Relaxed surfaces of ScTi3Mn4 (Im-3m)

Miller indices refer to the conventional cell with roughly a = 6.2 Å. A slab's termination, or an adsorbate's site, needn't be the most stable one. Unless it was free, the lattice is the bulk crystal's, which may come from another functional.

A (110) slab (12 Mn, 3 Sc and 9 Ti atoms, net moment 22.8 μB), relaxed in r2SCAN with the first 8 atoms held:
24
Lattice="5.4967 0 0 -1.8322 5.1824 0 0 0 26.1202" pbc="T T F"
Sc 0 0 11.938
Mn 2.748 0 11.938
Mn -0.916 2.591 11.938
Ti 1.832 2.591 11.938
Mn 0.916 1.296 14.182
Ti 3.664 1.296 14.182
Ti 0 3.887 14.182
Mn 2.748 3.887 14.182
Sc 1.832 2.591 7.076
Ti 0 0 7.618
Mn 2.748 0 7.773
Mn -0.916 2.591 7.773
Mn 1.008 1.425 9.606
Mn 2.657 3.757 9.606
Ti 3.697 1.272 9.818
Ti -0.033 3.91 9.818
Ti 0 0 16.298
Mn 2.748 0 16.412
Mn -0.916 2.591 16.412
Sc 1.832 2.591 16.422
Mn 0.83 1.174 18.525
Ti 3.624 1.325 18.544
Ti 0.041 3.858 18.544
Mn 2.834 4.008 18.525

A (100) slab (16 Mn, 4 Sc and 12 Ti atoms, net moment 31.4 μB), relaxed in r2SCAN with the first 16 atoms held:
32
Lattice="6.3471 0 0 0 6.3471 0 0 0 26.0074" pbc="T T F"
Ti 0 0 10.624
Ti 3.174 0 10.624
Ti 0 3.174 10.624
Sc 3.174 3.174 10.624
Mn 1.587 1.587 12.21
Mn 4.76 1.587 12.21
Mn 1.587 4.76 12.21
Mn 4.76 4.76 12.21
Sc 0 0 13.797
Ti 3.174 0 13.797
Ti 0 3.174 13.797
Ti 3.174 3.174 13.797
Mn 1.587 1.587 15.384
Mn 4.76 1.587 15.384
Mn 1.587 4.76 15.384
Mn 4.76 4.76 15.384
Sc 0 0 7.41
Ti 3.174 3.174 7.667
Ti 3.174 0 7.763
Ti 0 3.174 7.763
Mn 1.529 1.529 9.103
Mn 4.818 1.529 9.103
Mn 1.529 4.818 9.103
Mn 4.818 4.818 9.103
Ti 0 0 16.917
Ti 3.174 0 17.004
Ti 0 3.174 17.004
Sc 3.174 3.174 17.015
Mn 1.475 1.475 18.618
Mn 4.872 1.475 18.618
Mn 1.475 4.872 18.618
Mn 4.872 4.872 18.618

A (310) slab (24 Mn, 6 Sc and 18 Ti atoms, net moment 48.3 μB), relaxed in r2SCAN with the first 20 atoms held:
48
Lattice="6.3471 0 0 -3.1735 10.0356 0 0 0 26.9428" pbc="T T F"
Mn 1.587 0 11.464
Mn 4.76 0 11.464
Ti 0 5.018 11.464
Ti 3.174 5.018 11.464
Mn 1.587 3.011 12.468
Mn 4.76 3.011 12.468
Ti 0 8.029 12.468
Sc 3.174 8.029 12.468
Ti 0 1.004 13.471
Ti 3.174 1.004 13.471
Mn -1.587 6.021 13.471
Mn 1.587 6.021 13.471
Sc 0 4.014 14.475
Ti 3.174 4.014 14.475
Mn -1.587 9.032 14.475
Mn 1.587 9.032 14.475
Mn 1.587 2.007 15.479
Mn 4.76 2.007 15.479
Ti 0 7.025 15.479
Ti 3.174 7.025 15.479
Ti 3.174 3.275 7.804
Ti 0 3.11 7.904
Sc 0 6.084 8.393
Mn 1.506 0.864 8.539
Mn 4.841 0.864 8.539
Ti 3.174 6.007 8.644
Ti 3.174 8.823 9.535
Mn 1.564 4.124 9.593
Mn 4.783 4.124 9.593
Ti 0 8.898 9.657
Sc 3.174 2.003 10.432
Ti 0 2.017 10.482
Mn -1.541 6.912 10.504
Mn 1.541 6.912 10.504
Mn 1.735 5.071 16.485
Mn 4.612 5.071 16.485
Sc 0 10.03 16.474
Ti 3.174 10.009 16.483
Ti 0 3.027 17.432
Mn -1.631 7.918 17.415
Mn 1.631 7.918 17.415
Ti 3.174 2.991 17.546
Ti 0 5.735 18.299
Mn 1.465 0.978 18.524
Mn 4.882 0.978 18.524
Sc 3.174 5.876 18.739
Mn 1.487 3.638 19.532
Mn 4.86 3.638 19.532

A (211) slab (16 Mn, 4 Sc and 12 Ti atoms, net moment 34.2 μB), relaxed in r2SCAN:
32
Lattice="5.4967 0 0 0 8.9761 0 0 0 25.2648" pbc="T T F"
Ti 5.401 2.335 7.662
Mn 2.665 2.335 7.849
Sc 3.623 8.723 8.366
Ti 3.743 4.561 8.72
Mn 0.994 4.351 8.853
Mn 0.848 0.2 9.006
Ti 1.829 6.719 9.773
Mn 4.48 2.127 10.044
Mn 4.594 6.768 10.111
Ti 1.8 2.258 10.379
Mn 2.715 4.663 11.149
Mn 2.755 8.841 11.086
Sc 5.401 4.455 11.437
Ti 5.398 8.942 11.512
Mn 1.17 6.723 12.344
Ti 3.524 2.298 12.627
Ti 3.805 6.786 12.638
Mn 0.662 2.235 12.921
Ti 1.931 4.454 13.753
Sc 1.928 8.943 13.828
Mn 4.614 0.175 14.115
Mn 4.574 4.353 14.179
Ti 0.032 6.746 14.886
Mn 2.735 2.28 15.154
Mn 2.849 6.615 15.22
Ti 0.003 2.231 15.492
Mn 0.984 4.688 16.258
Mn 0.839 8.84 16.412
Ti 3.586 0.073 16.545
Sc 3.706 4.235 16.898
Mn 4.664 6.823 17.416
Ti 1.928 6.823 17.603
